Relaxed surfaces of InSb2Te4 (R-3m)

Miller indices refer to the conventional cell with roughly a = 4.4 Å, c = 41.1 Å. A slab's termination, or an adsorbate's site, needn't be the most stable one. Unless it was free, the lattice is the bulk crystal's, which may come from another functional.

A (0001) slab with CO added as an adsorbate (CIn3OSb6Te12), relaxed in RPBE with the first 15 atoms held:
23
Lattice="0 7.4316 0 -6.436 3.7158 0 0 0 25.5291" pbc="T T F"
Te 0 0 5.792
Te -2.145 3.716 5.792
Te -4.291 7.432 5.792
Sb -4.291 2.477 7.526
Sb 0 2.477 7.526
Sb -2.145 6.193 7.526
Te -2.145 1.239 9.577
Te -4.291 4.954 9.577
Te 0 4.954 9.577
In 0 0 11.515
In -2.145 3.716 11.515
In -4.291 7.432 11.515
Te -4.291 2.477 13.452
Te 0 2.477 13.452
Te -2.145 6.193 13.452
Sb -4.29 4.954 15.496
Sb 0 4.953 15.493
Sb -2.146 8.67 15.496
Te 0 -0.001 17.233
Te -2.145 3.715 17.235
Te -4.291 7.431 17.235
O 0 1.215 21.767
C 0 0.091 21.955

A (0001) slab with CO2H added as an adsorbate (CHIn3O2Sb6Te12), relaxed in RPBE with the first 15 atoms held:
25
Lattice="0 7.4316 0 -6.436 3.7158 0 0 0 25.5291" pbc="T T F"
Te 0 0 5.792
Te -2.145 3.716 5.792
Te -4.291 7.432 5.792
Sb -4.291 2.477 7.526
Sb 0 2.477 7.526
Sb -2.145 6.193 7.526
Te -2.145 1.239 9.577
Te -4.291 4.954 9.577
Te 0 4.954 9.577
In 0 0 11.515
In -2.145 3.716 11.515
In -4.291 7.432 11.515
Te -4.291 2.477 13.452
Te 0 2.477 13.452
Te -2.145 6.193 13.452
Sb -2.257 1.32 15.295
Sb -0.003 4.816 15.491
Sb -4.191 5.02 15.534
Te -2.137 3.699 17.222
Te -4.285 7.431 17.238
Te -6.38 3.715 17.371
H -5.218 5.339 19.446
C -5.571 3.454 19.504
O -5.146 4.597 20.082
O -5.573 9.819 20.051

A (0001) slab with CO2H added as an adsorbate (CHIn3O2Sb6Te12), relaxed in RPBE with the first 15 atoms held:
25
Lattice="0 7.4316 0 -6.436 3.7158 0 0 0 25.5291" pbc="T T F"
Te 0 0 5.792
Te -2.145 3.716 5.792
Te -4.291 7.432 5.792
Sb -4.291 2.477 7.526
Sb 0 2.477 7.526
Sb -2.145 6.193 7.526
Te -2.145 1.239 9.577
Te -4.291 4.954 9.577
Te 0 4.954 9.577
In 0 0 11.515
In -2.145 3.716 11.515
In -4.291 7.432 11.515
Te -4.291 2.477 13.452
Te 0 2.477 13.452
Te -2.145 6.193 13.452
Sb -2.127 1.248 15.427
Sb -6.421 8.683 15.428
Sb -4.278 4.963 17.097
Te -1.659 3.433 17.416
Te -0.441 7.178 17.4
Te -4.293 7.998 17.415
C -4.302 4.961 19.402
O -3.179 5.568 19.886
O -5.17 4.502 20.113
H -3.242 5.546 20.866
